Relaxed point defects in Zr4AlN2 (Cmcm)

Each is one defect in a periodic cell, named by the atoms that it adds and removes. Nearby atoms may have rearranged, and its site needn't be the most stable one. Unless it was free, the lattice is the bulk crystal's, which may come from another functional.

O in place of one N atom (Al10N19OZr40), relaxed in r2SCAN:
70
Lattice="-8.4317 -5.6248 0 16.8633 0 0 0 0 11.6932" pbc="T T T"
Zr 0 0 0.005
Zr 3.363 0 0.003
Zr 13.501 0 0.003
N -1.682 -1.49 0.711
N 1.682 -1.49 0.711
N 5.056 -1.478 0.708
O 8.432 -1.465 0.733
N 11.807 -1.478 0.708
Zr 6.731 -2.958 1.209
Zr 10.133 -2.958 1.209
Zr -3.371 -2.939 1.219
Zr 0 -2.948 1.217
Zr 3.371 -2.939 1.219
Al -5.057 -4.389 2.92
Al -1.685 -4.404 2.921
Al 1.685 -4.404 2.921
Al 5.057 -4.389 2.92
Al 8.432 -4.381 2.913
Zr 1.683 -0.92 2.922
Zr 5.055 -0.929 2.922
Zr 11.808 -0.929 2.922
Zr 15.181 -0.92 2.922
Zr 8.432 -0.938 2.951
Zr -3.367 -2.939 4.628
Zr 0 -2.942 4.627
Zr 3.367 -2.939 4.628
Zr 6.741 -2.941 4.629
Zr 10.122 -2.941 4.629
N -1.683 -1.494 5.133
N 1.683 -1.494 5.133
N 5.056 -1.498 5.135
N 8.432 -1.499 5.135
N 11.808 -1.498 5.135
Zr 0 0 5.849
Zr 3.371 -0.001 5.846
Zr 6.743 0 5.846
Zr 10.12 0 5.846
Zr 13.492 -0.001 5.846
N -3.371 -4.131 6.557
N 0 -4.133 6.56
N 3.371 -4.131 6.557
N 6.746 -4.126 6.56
N 10.118 -4.126 6.56
Zr -1.684 -2.689 7.061
Zr 1.684 -2.689 7.061
Zr 5.055 -2.686 7.063
Zr 8.432 -2.685 7.068
Zr 11.808 -2.686 7.063
Zr -6.745 -4.692 8.775
Zr -3.368 -4.702 8.766
Zr 0 -4.707 8.777
Zr 3.368 -4.702 8.766
Zr 6.745 -4.692 8.775
Al 0 -1.226 8.763
Al 3.369 -1.23 8.766
Al 6.744 -1.24 8.782
Al 10.119 -1.24 8.782
Al 13.494 -1.23 8.766
Zr -1.679 -2.674 10.475
Zr 1.679 -2.674 10.475
Zr 5.046 -2.685 10.48
Zr 8.432 -2.702 10.485
Zr 11.818 -2.685 10.48
N -3.37 -4.139 10.981
N 0 -4.147 10.991
N 3.37 -4.139 10.981
N 6.739 -4.143 10.981
N 10.124 -4.143 10.981
Zr -1.741 -5.592 11.673
Zr 1.741 -5.592 11.673

One interstitial He atom (Al10HeN20Zr40), relaxed in r2SCAN with the lattice free:
71
Lattice="8.4314 -5.6265 -0.0087 16.8628 0 0 0 0.018 11.7513" pbc="T T T"
N 5.074 -1.497 0.697
N 8.451 -1.493 0.704
N 11.807 -1.493 0.704
N 15.184 -1.497 0.697
N 18.561 -1.523 0.71
He 10.129 -4.967 1.211
Zr 6.769 -2.948 1.196
Zr 10.129 -2.897 1.239
Zr 13.49 -2.948 1.196
Zr 16.872 -2.933 1.2
Zr 20.249 -2.933 1.2
Al 15.178 -4.369 2.935
Al 18.561 -4.372 2.931
Al 21.943 -4.369 2.935
Zr 5.073 -0.928 2.913
Zr 8.435 -0.909 2.933
Zr 11.823 -0.909 2.933
Zr 15.186 -0.928 2.913
Al 8.378 -4.365 3.011
Al 11.881 -4.365 3.011
Zr 1.698 -0.945 2.993
Zr 10.129 -2.94 4.621
Zr 16.871 -2.93 4.65
Zr 20.25 -2.93 4.65
Zr 6.748 -2.904 4.663
Zr 13.511 -2.904 4.663
N 5.062 -1.47 5.152
N 8.449 -1.473 5.154
N 11.809 -1.473 5.154
N 15.196 -1.47 5.152
N 18.561 -1.486 5.16
Zr 8.429 -5.601 5.86
Zr 11.829 -5.601 5.86
Zr 15.187 -5.6 5.857
Zr 18.561 -5.612 5.856
Zr 21.934 -5.6 5.857
N 6.759 -4.107 6.571
N 10.129 -4.098 6.565
N 13.499 -4.107 6.571
N 16.873 -4.112 6.581
N 20.248 -4.112 6.581
Zr 5.072 -2.668 7.084
Zr 8.447 -2.658 7.082
Zr 11.811 -2.658 7.082
Zr 15.186 -2.668 7.084
Zr 18.561 -2.675 7.084
Zr 10.129 -4.677 8.769
Zr 13.503 -4.676 8.781
Zr 16.869 -4.681 8.795
Zr 20.252 -4.681 8.795
Zr 23.618 -4.676 8.781
Al 3.386 -1.217 8.803
Al 6.755 -1.219 8.795
Al 10.129 -1.211 8.789
Al 13.504 -1.219 8.795
Al 16.872 -1.217 8.803
Zr 5.073 -2.679 10.509
Zr 8.449 -2.663 10.511
Zr 11.809 -2.663 10.511
Zr 15.186 -2.679 10.509
Zr 18.561 -2.683 10.502
N 6.753 -4.111 11.01
N 10.129 -4.072 10.96
N 13.505 -4.111 11.01
N 16.872 -4.108 11.023
N 20.249 -4.108 11.023
Zr 3.47 -0.024 11.609
Zr 16.789 -0.024 11.609
Zr 18.561 -5.601 11.721
Zr 6.77 0.008 11.724
Zr 13.489 0.008 11.724

One interstitial H atom (Al10HN20Zr40), relaxed in r2SCAN with the lattice free:
71
Lattice="8.4432 -5.6261 0 16.8863 0 0 0 0 11.6947" pbc="T T T"
Zr 8.437 -5.619 0.026
Zr 11.82 -5.619 0.026
Zr 15.193 -5.615 0.027
Zr 18.572 -5.61 0.011
Zr 21.951 -5.615 0.027
N 5.055 -1.489 0.733
N 8.444 -1.49 0.737
N 11.813 -1.49 0.737
N 15.202 -1.489 0.733
N 18.572 -1.492 0.736
Zr 10.129 -2.951 1.228
Zr 6.744 -2.924 1.234
Zr 13.513 -2.924 1.234
Zr 16.89 -2.937 1.24
Zr 20.254 -2.937 1.24
Al 8.423 -4.387 2.947
Al 11.835 -4.387 2.947
Al 15.173 -4.374 2.947
Al 18.572 -4.408 2.947
Al 21.97 -4.374 2.947
H 10.129 -1.897 2.947
Zr 1.685 -0.909 2.947
Zr 5.048 -0.922 2.947
Zr 8.398 -0.909 2.947
Zr 11.859 -0.909 2.947
Zr 15.209 -0.922 2.947
Zr 10.129 -2.951 4.665
Zr 6.744 -2.924 4.659
Zr 13.513 -2.924 4.659
Zr 16.89 -2.937 4.653
Zr 20.254 -2.937 4.653
N 5.055 -1.489 5.16
N 8.444 -1.49 5.157
N 11.813 -1.49 5.157
N 15.202 -1.489 5.16
N 18.572 -1.492 5.157
Zr 8.437 -5.619 5.868
Zr 11.82 -5.619 5.868
Zr 15.193 -5.615 5.866
Zr 18.572 -5.61 5.882
Zr 21.951 -5.615 5.866
N 6.751 -4.125 6.584
N 10.129 -4.128 6.592
N 13.506 -4.125 6.584
N 16.882 -4.124 6.582
N 20.262 -4.124 6.582
Zr 5.059 -2.682 7.085
Zr 8.437 -2.685 7.082
Zr 11.82 -2.685 7.082
Zr 15.199 -2.682 7.085
Zr 18.572 -2.677 7.089
Zr 10.129 -4.691 8.794
Zr 13.511 -4.693 8.794
Zr 16.888 -4.696 8.794
Zr 20.256 -4.696 8.794
Zr 23.633 -4.693 8.794
Al 3.376 -1.226 8.794
Al 6.751 -1.229 8.794
Al 10.129 -1.236 8.794
Al 13.506 -1.229 8.794
Al 16.881 -1.226 8.794
Zr 5.059 -2.682 10.503
Zr 8.437 -2.685 10.506
Zr 11.82 -2.685 10.506
Zr 15.199 -2.682 10.503
Zr 18.572 -2.677 10.5
N 6.751 -4.125 11.004
N 10.129 -4.128 10.996
N 13.506 -4.125 11.004
N 16.882 -4.124 11.006
N 20.262 -4.124 11.006

One interstitial C atom (Al10CN20Zr40), relaxed in r2SCAN with the lattice free:
71
Lattice="8.4268 -5.6681 0 16.8535 0 0 0 0 11.6662" pbc="T T T"
N 11.8 -1.399 0.616
N 5.077 -1.529 0.689
N 8.466 -1.51 0.706
N 15.135 -1.51 0.706
N 18.523 -1.529 0.689
Zr 6.796 -2.952 1.191
Zr 16.804 -2.952 1.191
Zr 20.227 -2.954 1.197
Zr 10.206 -2.967 1.292
Zr 13.394 -2.967 1.292
Al 11.8 -4.747 2.91
Al 8.432 -4.46 2.91
Al 15.168 -4.46 2.91
Al 18.467 -4.339 2.91
Al 21.987 -4.339 2.91
C 11.8 -2.867 2.91
Zr 1.616 -1.025 2.91
Zr 5.131 -1.025 2.91
Zr 8.454 -0.918 2.91
Zr 15.146 -0.918 2.91
Zr 11.8 -0.738 2.91
Zr 10.206 -2.967 4.528
Zr 13.394 -2.967 4.528
Zr 6.796 -2.952 4.629
Zr 16.804 -2.952 4.629
Zr 20.227 -2.954 4.623
N 5.077 -1.529 5.131
N 8.466 -1.51 5.114
N 15.135 -1.51 5.114
N 18.523 -1.529 5.131
N 11.8 -1.399 5.204
Zr 8.441 -5.654 5.831
Zr 15.159 -5.654 5.831
Zr 18.544 -5.662 5.83
Zr 21.91 -5.662 5.83
Zr 3.373 -0.026 5.822
N 6.765 -4.158 6.541
N 10.125 -4.168 6.53
N 13.476 -4.168 6.53
N 16.836 -4.158 6.541
N 20.227 -4.153 6.554
Zr 5.075 -2.715 7.044
Zr 8.469 -2.705 7.027
Zr 11.8 -2.713 7.026
Zr 15.132 -2.705 7.027
Zr 18.525 -2.715 7.044
Zr 10.12 -4.746 8.743
Zr 13.48 -4.746 8.743
Zr 16.843 -4.733 8.743
Zr 20.227 -4.718 8.743
Zr 23.611 -4.733 8.743
Al 3.373 -1.243 8.743
Al 6.761 -1.243 8.743
Al 10.127 -1.23 8.743
Al 13.473 -1.231 8.743
Al 16.839 -1.243 8.743
Zr 5.075 -2.715 10.443
Zr 18.525 -2.715 10.443
Zr 8.469 -2.705 10.459
Zr 11.8 -2.713 10.461
Zr 15.132 -2.705 10.459
N 6.765 -4.158 10.945
N 16.836 -4.158 10.945
N 20.227 -4.153 10.932
N 10.125 -4.168 10.956
N 13.476 -4.168 10.956
Zr 8.441 -5.654 11.655
Zr 15.159 -5.654 11.655
Zr 18.544 -5.662 11.657
Zr 21.91 -5.662 11.657
Zr 3.373 -0.026 11.664

One interstitial B atom (Al10BN20Zr40), relaxed in r2SCAN with the lattice free:
71
Lattice="8.4193 -5.6813 0 16.8386 0 0 0 0 11.6827" pbc="T T T"
N 11.79 -1.403 0.61
N 5.075 -1.539 0.686
N 8.451 -1.499 0.705
N 15.129 -1.499 0.705
N 18.505 -1.539 0.686
Zr 6.797 -2.957 1.185
Zr 16.782 -2.957 1.185
Zr 20.209 -2.969 1.195
Zr 10.179 -2.973 1.259
Zr 13.4 -2.973 1.259
Al 11.79 -4.782 2.914
Al 8.431 -4.475 2.914
Al 15.148 -4.475 2.914
Al 18.431 -4.333 2.914
Al 21.987 -4.333 2.914
B 11.79 -2.842 2.914
Zr 1.612 -1.051 2.914
Zr 5.129 -1.051 2.914
Zr 8.449 -0.914 2.914
Zr 15.131 -0.914 2.914
Zr 11.79 -0.675 2.914
Zr 6.797 -2.957 4.643
Zr 10.179 -2.973 4.57
Zr 13.4 -2.973 4.57
Zr 16.782 -2.957 4.643
Zr 20.209 -2.969 4.633
N 5.075 -1.539 5.142
N 8.451 -1.499 5.123
N 15.129 -1.499 5.123
N 18.505 -1.539 5.142
N 11.79 -1.403 5.219
Zr 8.433 -5.67 5.836
Zr 15.147 -5.67 5.836
Zr 18.528 -5.679 5.846
Zr 21.89 -5.679 5.846
Zr 3.37 -0.038 5.831
N 6.759 -4.168 6.553
N 10.125 -4.185 6.553
N 13.455 -4.185 6.553
N 16.821 -4.168 6.553
N 20.209 -4.162 6.567
Zr 8.464 -2.714 7.04
Zr 15.116 -2.714 7.04
Zr 5.07 -2.723 7.057
Zr 11.79 -2.718 7.051
Zr 18.51 -2.723 7.057
Zr 10.108 -4.764 8.756
Zr 13.471 -4.764 8.756
Zr 16.824 -4.74 8.756
Zr 20.209 -4.724 8.756
Zr 23.594 -4.741 8.756
Al 3.37 -1.249 8.756
Al 6.759 -1.25 8.756
Al 10.114 -1.223 8.756
Al 13.465 -1.223 8.756
Al 16.821 -1.25 8.756
Zr 5.07 -2.722 10.454
Zr 8.464 -2.714 10.472
Zr 11.79 -2.718 10.46
Zr 15.116 -2.714 10.472
Zr 18.51 -2.723 10.454
N 20.209 -4.162 10.944
N 6.759 -4.168 10.958
N 10.125 -4.185 10.959
N 13.455 -4.185 10.959
N 16.821 -4.168 10.958
Zr 8.433 -5.67 11.675
Zr 15.147 -5.67 11.675
Zr 18.528 -5.679 11.665
Zr 21.89 -5.679 11.665
Zr 3.37 -0.038 11.68

One interstitial O atom (Al10N20OZr40), relaxed in r2SCAN with the lattice free:
71
Lattice="8.4406 -5.6459 0 16.8813 0 0 0 0 11.6562" pbc="T T T"
Zr 0.017 -0.008 0.01
N 5.129 -1.523 0.703
N 11.787 -1.523 0.703
N 15.197 -1.515 0.694
N 18.6 -1.515 0.694
N 8.458 -1.427 0.683
Zr 13.481 -2.945 1.19
Zr 16.899 -2.943 1.21
Zr 20.316 -2.945 1.19
Zr 6.832 -2.967 1.281
Zr 10.084 -2.967 1.281
Al 8.458 -4.733 2.908
Al 11.843 -4.428 2.908
Al 21.955 -4.428 2.908
Al 15.149 -4.342 2.908
Al 18.649 -4.342 2.908
O 8.458 -2.922 2.908
Zr 1.785 -0.993 2.908
Zr 15.131 -0.993 2.908
Zr 5.111 -0.93 2.908
Zr 11.805 -0.93 2.908
Zr 8.458 -0.772 2.908
Zr 6.832 -2.967 4.535
Zr 10.084 -2.967 4.535
Zr 13.481 -2.945 4.625
Zr 16.899 -2.943 4.605
Zr 20.316 -2.945 4.625
N 5.129 -1.523 5.112
N 11.787 -1.523 5.112
N 15.197 -1.515 5.122
N 18.6 -1.515 5.122
N 8.458 -1.427 5.133
Zr 11.832 -5.636 5.83
Zr 15.213 -5.636 5.824
Zr 18.584 -5.636 5.824
Zr 21.965 -5.636 5.83
Zr 0.017 -0.008 5.806
N 6.76 -4.145 6.512
N 10.156 -4.145 6.512
N 13.507 -4.148 6.539
N 16.899 -4.146 6.535
N 20.29 -4.148 6.539
Zr 5.102 -2.694 7.037
Zr 8.458 -2.701 6.998
Zr 11.814 -2.694 7.037
Zr 15.199 -2.706 7.032
Zr 18.599 -2.706 7.032
Zr 10.131 -4.713 8.736
Zr 13.522 -4.73 8.736
Zr 16.899 -4.707 8.736
Zr 20.276 -4.73 8.736
Zr 23.667 -4.713 8.736
Al 3.39 -1.226 8.736
Al 6.793 -1.245 8.736
Al 10.123 -1.245 8.736
Al 13.526 -1.226 8.736
Al 16.899 -1.242 8.736
Zr 5.102 -2.694 10.434
Zr 11.814 -2.694 10.434
Zr 15.199 -2.706 10.439
Zr 18.599 -2.706 10.439
Zr 8.458 -2.701 10.473
N 13.507 -4.148 10.932
N 16.899 -4.146 10.936
N 20.29 -4.148 10.932
N 6.76 -4.145 10.959
N 10.156 -4.145 10.959
Zr 11.832 -5.636 11.641
Zr 15.213 -5.636 11.648
Zr 18.584 -5.636 11.648
Zr 21.965 -5.636 11.641
